Relaxed structures from a DFT study of EtSH adsorbed on bare Pt(111)

They can include metastable forms and reference structures, such as a clean host or a free molecule. Learned potentials proposed many of the starting structures, and made any amorphous part.

A slab (C2H6Pt64S), relaxed in r2SCAN+rVV10 with the first 32 atoms held:
73
Lattice="11.1024 0 0 -5.5512 9.615 0 0 0 28" pbc="T T F"
Pt 0 1.603 5
Pt 2.776 1.603 5
Pt 5.551 1.603 5
Pt 8.327 1.603 5
Pt -1.388 4.006 5
Pt 1.388 4.006 5
Pt 4.163 4.006 5
Pt 6.939 4.006 5
Pt -2.776 6.41 5
Pt 0 6.41 5
Pt 2.776 6.41 5
Pt 5.551 6.41 5
Pt -4.163 8.814 5
Pt -1.388 8.814 5
Pt 1.388 8.814 5
Pt 4.163 8.814 5
Pt 1.388 0.801 7.266
Pt 4.163 0.801 7.266
Pt 6.939 0.801 7.266
Pt 9.715 0.801 7.266
Pt 0 3.205 7.266
Pt 2.776 3.205 7.266
Pt 5.551 3.205 7.266
Pt 8.327 3.205 7.266
Pt -1.388 5.609 7.266
Pt 1.388 5.609 7.266
Pt 4.163 5.609 7.266
Pt 6.939 5.609 7.266
Pt -2.776 8.012 7.266
Pt 0 8.012 7.266
Pt 2.776 8.012 7.266
Pt 5.551 8.012 7.266
Pt 8.33 0 9.508
Pt -1.383 2.401 9.508
Pt 1.396 2.405 9.502
Pt 4.164 2.404 9.503
Pt 6.941 2.401 9.507
Pt -2.772 4.809 9.508
Pt 0.002 4.806 9.508
Pt 2.779 4.824 9.548
Pt 5.555 4.805 9.508
Pt -4.165 7.213 9.502
Pt -1.383 7.214 9.501
Pt 1.404 7.202 9.542
Pt -5.545 9.611 9.5
Pt -2.771 9.614 9.509
Pt 0.003 9.61 9.503
Pt 4.146 7.199 9.551
Pt 0.01 1.601 11.793
Pt 2.784 1.596 11.794
Pt 5.559 1.598 11.793
Pt 8.335 1.606 11.795
Pt -1.384 4 11.793
Pt 1.381 3.976 11.783
Pt 4.188 3.975 11.786
Pt 6.955 3.998 11.793
Pt -2.763 6.409 11.791
Pt -0.024 6.408 11.779
Pt 5.597 6.405 11.78
Pt -4.15 8.816 11.795
Pt -1.384 8.814 11.796
Pt 1.381 8.839 11.785
Pt 4.19 8.845 11.779
Pt 2.791 6.412 11.933
S 2.593 6.362 14.194
H 5.58 6.416 14.192
H 1.556 7.219 14.353
H 3.955 8.338 14.389
C 3.848 7.436 15
C 5.156 6.698 15.168
H 5.881 7.351 15.656
H 5.039 5.791 15.763
H 3.401 7.697 15.962

A slab (C2H6Pt64S), relaxed in r2SCAN+rVV10 with the first 32 atoms held:
73
Lattice="11.1024 0 0 -5.5512 9.615 0 0 0 28" pbc="T T F"
Pt 0 1.603 5
Pt 2.776 1.603 5
Pt 5.551 1.603 5
Pt 8.327 1.603 5
Pt -1.388 4.006 5
Pt 1.388 4.006 5
Pt 4.163 4.006 5
Pt 6.939 4.006 5
Pt -2.776 6.41 5
Pt 0 6.41 5
Pt 2.776 6.41 5
Pt 5.551 6.41 5
Pt -4.163 8.814 5
Pt -1.388 8.814 5
Pt 1.388 8.814 5
Pt 4.163 8.814 5
Pt 1.388 0.801 7.266
Pt 4.163 0.801 7.266
Pt 6.939 0.801 7.266
Pt 9.715 0.801 7.266
Pt 0 3.205 7.266
Pt 2.776 3.205 7.266
Pt 5.551 3.205 7.266
Pt 8.327 3.205 7.266
Pt -1.388 5.609 7.266
Pt 1.388 5.609 7.266
Pt 4.163 5.609 7.266
Pt 6.939 5.609 7.266
Pt -2.776 8.012 7.266
Pt 0 8.012 7.266
Pt 2.776 8.012 7.266
Pt 5.551 8.012 7.266
Pt 2.777 0.003 9.501
Pt 11.098 0.004 9.5
Pt 1.384 2.405 9.509
Pt 4.159 2.4 9.501
Pt 6.937 2.406 9.508
Pt 9.712 2.401 9.503
Pt 0.001 4.809 9.503
Pt 2.768 4.809 9.502
Pt 5.546 4.806 9.508
Pt 8.326 4.806 9.508
Pt -1.391 7.21 9.508
Pt 1.385 7.229 9.547
Pt 4.161 7.21 9.509
Pt 6.936 7.213 9.508
Pt 2.76 9.608 9.542
Pt 0.019 9.604 9.551
Pt -0.004 1.606 11.793
Pt 2.763 1.608 11.794
Pt 5.527 1.635 11.782
Pt 8.333 1.63 11.785
Pt -1.394 4.006 11.793
Pt 1.38 4.001 11.796
Pt 4.154 4.007 11.792
Pt 6.932 4.012 11.795
Pt -2.789 6.404 11.794
Pt -0.022 6.381 11.789
Pt 2.783 6.381 11.785
Pt 5.549 6.405 11.793
Pt -4.175 8.814 11.791
Pt -1.433 8.812 11.777
Pt 4.19 8.814 11.775
Pt 1.368 8.81 11.932
H -1.41 8.868 14.117
S 1.647 8.79 14.183
H 5.847 1.071 14.533
H 1.195 7.558 14.517
C 5.887 0.115 15.063
C -1.01 9.05 15.126
H 3.828 0.078 15.646
H -0.957 8.092 15.647
H 6.307 0.286 16.057

A slab (C2H6Pt64S), relaxed in r2SCAN+rVV10 with the first 32 atoms held:
73
Lattice="11.1024 0 0 -5.5512 9.615 0 0 0 28" pbc="T T F"
Pt 0 1.603 5
Pt 2.776 1.603 5
Pt 5.551 1.603 5
Pt 8.327 1.603 5
Pt -1.388 4.006 5
Pt 1.388 4.006 5
Pt 4.163 4.006 5
Pt 6.939 4.006 5
Pt -2.776 6.41 5
Pt 0 6.41 5
Pt 2.776 6.41 5
Pt 5.551 6.41 5
Pt -4.163 8.814 5
Pt -1.388 8.814 5
Pt 1.388 8.814 5
Pt 4.163 8.814 5
Pt 1.388 0.801 7.266
Pt 4.163 0.801 7.266
Pt 6.939 0.801 7.266
Pt 9.715 0.801 7.266
Pt 0 3.205 7.266
Pt 2.776 3.205 7.266
Pt 5.551 3.205 7.266
Pt 8.327 3.205 7.266
Pt -1.388 5.609 7.266
Pt 1.388 5.609 7.266
Pt 4.163 5.609 7.266
Pt 6.939 5.609 7.266
Pt -2.776 8.012 7.266
Pt 0 8.012 7.266
Pt 2.776 8.012 7.266
Pt 5.551 8.012 7.266
Pt 0.004 0.001 9.509
Pt 5.554 0.002 9.508
Pt -1.38 2.405 9.502
Pt 1.387 2.405 9.503
Pt 4.164 2.402 9.508
Pt 6.944 2.402 9.508
Pt -2.773 4.806 9.508
Pt 0.003 4.825 9.546
Pt 2.778 4.806 9.508
Pt 5.554 4.809 9.508
Pt -4.158 7.215 9.5
Pt -1.372 7.204 9.543
Pt 4.162 7.214 9.501
Pt -2.773 9.612 9.504
Pt 2.78 9.611 9.501
Pt 1.37 7.201 9.551
Pt 0.008 1.598 11.796
Pt 2.782 1.603 11.793
Pt 5.558 1.609 11.795
Pt 8.337 1.604 11.792
Pt -1.396 3.977 11.785
Pt 1.41 3.978 11.789
Pt 4.177 4 11.794
Pt 6.942 4.002 11.792
Pt -2.802 6.41 11.775
Pt 2.821 6.409 11.777
Pt 5.562 6.411 11.791
Pt -4.16 8.817 11.793
Pt -1.394 8.841 11.785
Pt 1.412 8.847 11.781
Pt 4.176 8.82 11.794
Pt 0.02 6.406 11.932
H 2.806 6.474 14.119
S -0.251 6.386 14.184
H 0.213 5.158 14.517
H 1.093 8.29 14.518
C 2.405 6.664 15.126
C 1.056 7.338 15.056
H 3.115 7.315 15.64
H 2.356 5.712 15.658
H 0.636 7.517 16.049

A slab (C2H6Pt64S), relaxed in r2SCAN+rVV10 with the first 32 atoms held:
73
Lattice="11.1024 0 0 -5.5512 9.615 0 0 0 28" pbc="T T F"
Pt 0 1.603 5
Pt 2.776 1.603 5
Pt 5.551 1.603 5
Pt 8.327 1.603 5
Pt -1.388 4.006 5
Pt 1.388 4.006 5
Pt 4.163 4.006 5
Pt 6.939 4.006 5
Pt -2.776 6.41 5
Pt 0 6.41 5
Pt 2.776 6.41 5
Pt 5.551 6.41 5
Pt -4.163 8.814 5
Pt -1.388 8.814 5
Pt 1.388 8.814 5
Pt 4.163 8.814 5
Pt 1.388 0.801 7.266
Pt 4.163 0.801 7.266
Pt 6.939 0.801 7.266
Pt 9.715 0.801 7.266
Pt 0 3.205 7.266
Pt 2.776 3.205 7.266
Pt 5.551 3.205 7.266
Pt 8.327 3.205 7.266
Pt -1.388 5.609 7.266
Pt 1.388 5.609 7.266
Pt 4.163 5.609 7.266
Pt 6.939 5.609 7.266
Pt -2.776 8.012 7.266
Pt 0 8.012 7.266
Pt 2.776 8.012 7.266
Pt 5.551 8.012 7.266
Pt 2.777 0 9.51
Pt 8.327 0 9.509
Pt 1.388 2.4 9.507
Pt 4.167 2.401 9.508
Pt 6.945 2.405 9.503
Pt 9.712 2.402 9.5
Pt 0.003 4.805 9.507
Pt 2.778 4.808 9.508
Pt 5.553 4.805 9.509
Pt -4.147 7.204 9.543
Pt -1.403 7.202 9.545
Pt 1.386 7.213 9.501
Pt 4.167 7.214 9.5
Pt 0.002 9.61 9.503
Pt 5.552 9.61 9.502
Pt -2.774 4.828 9.551
Pt 0.003 1.598 11.792
Pt 2.78 1.605 11.795
Pt 5.556 1.6 11.793
Pt 8.33 1.596 11.796
Pt -1.37 3.972 11.78
Pt 1.398 3.998 11.792
Pt 4.163 3.999 11.792
Pt 6.928 3.976 11.79
Pt 0.038 6.41 11.776
Pt 2.782 6.408 11.79
Pt 5.52 6.407 11.776
Pt -4.176 8.84 11.785
Pt -1.368 8.838 11.787
Pt 1.396 8.818 11.795
Pt 4.162 8.815 11.793
Pt -2.767 6.408 11.934
H 0.028 6.217 14.124
S -3.01 6.473 14.189
H -1.78 4.488 14.513
H -2.452 7.666 14.502
C -1.764 5.437 15.057
C -0.379 6.035 15.13
H 0.296 5.339 15.632
H -0.375 6.981 15.676
H -2.194 5.277 16.048

A slab (C2H6Pt64S), relaxed in rev-vdW-DF2 with the first 32 atoms held:
73
Lattice="11.1835 0 0 -5.5917 9.6852 0 0 0 28.2044" pbc="T T F"
Pt 0 1.615 5.037
Pt 2.796 1.615 5.037
Pt 5.591 1.615 5.037
Pt 8.388 1.615 5.037
Pt -1.398 4.035 5.037
Pt 1.398 4.035 5.037
Pt 4.193 4.035 5.037
Pt 6.99 4.035 5.037
Pt -2.796 6.457 5.037
Pt 0 6.457 5.037
Pt 2.796 6.457 5.037
Pt 5.592 6.457 5.037
Pt -4.193 8.878 5.037
Pt -1.398 8.878 5.037
Pt 1.398 8.878 5.037
Pt 4.193 8.878 5.037
Pt 1.398 0.807 7.319
Pt 4.193 0.807 7.319
Pt 6.99 0.807 7.319
Pt 9.786 0.807 7.319
Pt 0 3.228 7.319
Pt 2.796 3.228 7.319
Pt 5.592 3.228 7.319
Pt 8.388 3.228 7.319
Pt -1.398 5.65 7.319
Pt 1.398 5.65 7.319
Pt 4.193 5.65 7.319
Pt 6.99 5.65 7.319
Pt -2.796 8.07 7.319
Pt 0 8.07 7.319
Pt 2.796 8.07 7.319
Pt 5.592 8.07 7.319
Pt 2.799 -0.001 9.579
Pt 8.39 0 9.577
Pt -1.394 2.419 9.578
Pt 1.405 2.422 9.571
Pt 4.194 2.421 9.573
Pt 6.991 2.419 9.577
Pt -2.793 4.843 9.577
Pt 0.002 4.841 9.577
Pt 5.595 4.841 9.577
Pt 2.799 4.859 9.615
Pt -4.196 7.266 9.572
Pt -1.394 7.267 9.57
Pt 1.412 7.256 9.608
Pt 4.176 7.252 9.618
Pt -5.587 9.682 9.569
Pt 0.002 9.681 9.572
Pt 0.008 1.613 11.875
Pt 2.803 1.609 11.877
Pt 5.598 1.61 11.876
Pt 8.394 1.618 11.878
Pt -1.396 4.03 11.876
Pt 1.39 4.007 11.866
Pt 4.217 4.006 11.869
Pt 7.003 4.028 11.876
Pt -2.785 6.456 11.874
Pt -0.025 6.455 11.86
Pt 5.634 6.452 11.864
Pt -4.183 8.881 11.877
Pt -1.395 8.879 11.878
Pt 1.39 8.902 11.867
Pt 4.217 8.908 11.861
Pt 2.811 6.458 12.012
S 2.599 6.4 14.3
H 5.597 6.502 14.332
H 1.542 7.253 14.441
H 3.938 8.41 14.495
C 3.836 7.505 15.118
C 5.155 6.785 15.308
H 5.871 7.455 15.805
H 5.044 5.874 15.913
H 3.368 7.771 16.079

A slab (C2H6Pt64S), relaxed in vdW-DF2 with the first 32 atoms held:
73
Lattice="11.6431 0 0 -5.8215 10.0832 0 0 0 29.3636" pbc="T T F"
Pt 0 1.681 5.243
Pt 2.911 1.681 5.243
Pt 5.821 1.681 5.243
Pt 8.732 1.681 5.243
Pt -1.456 4.201 5.243
Pt 1.456 4.201 5.243
Pt 4.366 4.201 5.243
Pt 7.277 4.201 5.243
Pt -2.911 6.722 5.243
Pt 0 6.722 5.243
Pt 2.911 6.722 5.243
Pt 5.821 6.722 5.243
Pt -4.366 9.243 5.243
Pt -1.456 9.243 5.243
Pt 1.456 9.243 5.243
Pt 4.366 9.243 5.243
Pt 1.456 0.84 7.62
Pt 4.366 0.84 7.62
Pt 7.277 0.84 7.62
Pt 10.188 0.84 7.62
Pt 0 3.361 7.62
Pt 2.911 3.361 7.62
Pt 5.821 3.361 7.62
Pt 8.732 3.361 7.62
Pt -1.456 5.882 7.62
Pt 1.456 5.882 7.62
Pt 4.366 5.882 7.62
Pt 7.277 5.882 7.62
Pt -2.911 8.402 7.62
Pt 0 8.402 7.62
Pt 2.911 8.402 7.62
Pt 5.821 8.402 7.62
Pt -1.446 2.517 9.969
Pt 1.469 2.522 9.959
Pt 4.368 2.521 9.961
Pt 7.282 2.517 9.968
Pt -2.904 5.044 9.968
Pt 0.008 5.04 9.967
Pt 5.828 5.039 9.967
Pt 2.918 5.065 10.025
Pt 1.481 7.549 10.017
Pt 4.342 7.543 10.035
Pt -4.367 7.566 9.959
Pt -1.445 7.567 9.958
Pt -5.812 10.075 9.957
Pt -2.903 10.082 9.973
Pt 0.006 10.076 9.961
Pt 2.917 10.081 9.967
Pt 0.022 1.677 12.374
Pt 2.929 1.671 12.378
Pt 5.837 1.674 12.375
Pt 8.749 1.687 12.376
Pt -1.445 4.193 12.373
Pt 1.449 4.157 12.355
Pt 4.41 4.156 12.36
Pt 7.306 4.19 12.374
Pt -2.889 6.723 12.373
Pt -0.03 6.719 12.35
Pt 5.896 6.715 12.352
Pt -4.341 9.246 12.379
Pt -1.444 9.244 12.38
Pt 1.451 9.28 12.359
Pt 4.409 9.291 12.355
Pt 2.948 6.726 12.551
S 2.746 6.616 14.928
H 5.776 6.786 15.057
H 1.668 7.421 15.096
H 4.066 8.659 15.172
C 3.97 7.765 15.787
C 5.309 7.061 16.008
H 5.989 7.743 16.524
H 5.195 6.16 16.613
H 3.484 8.017 16.731
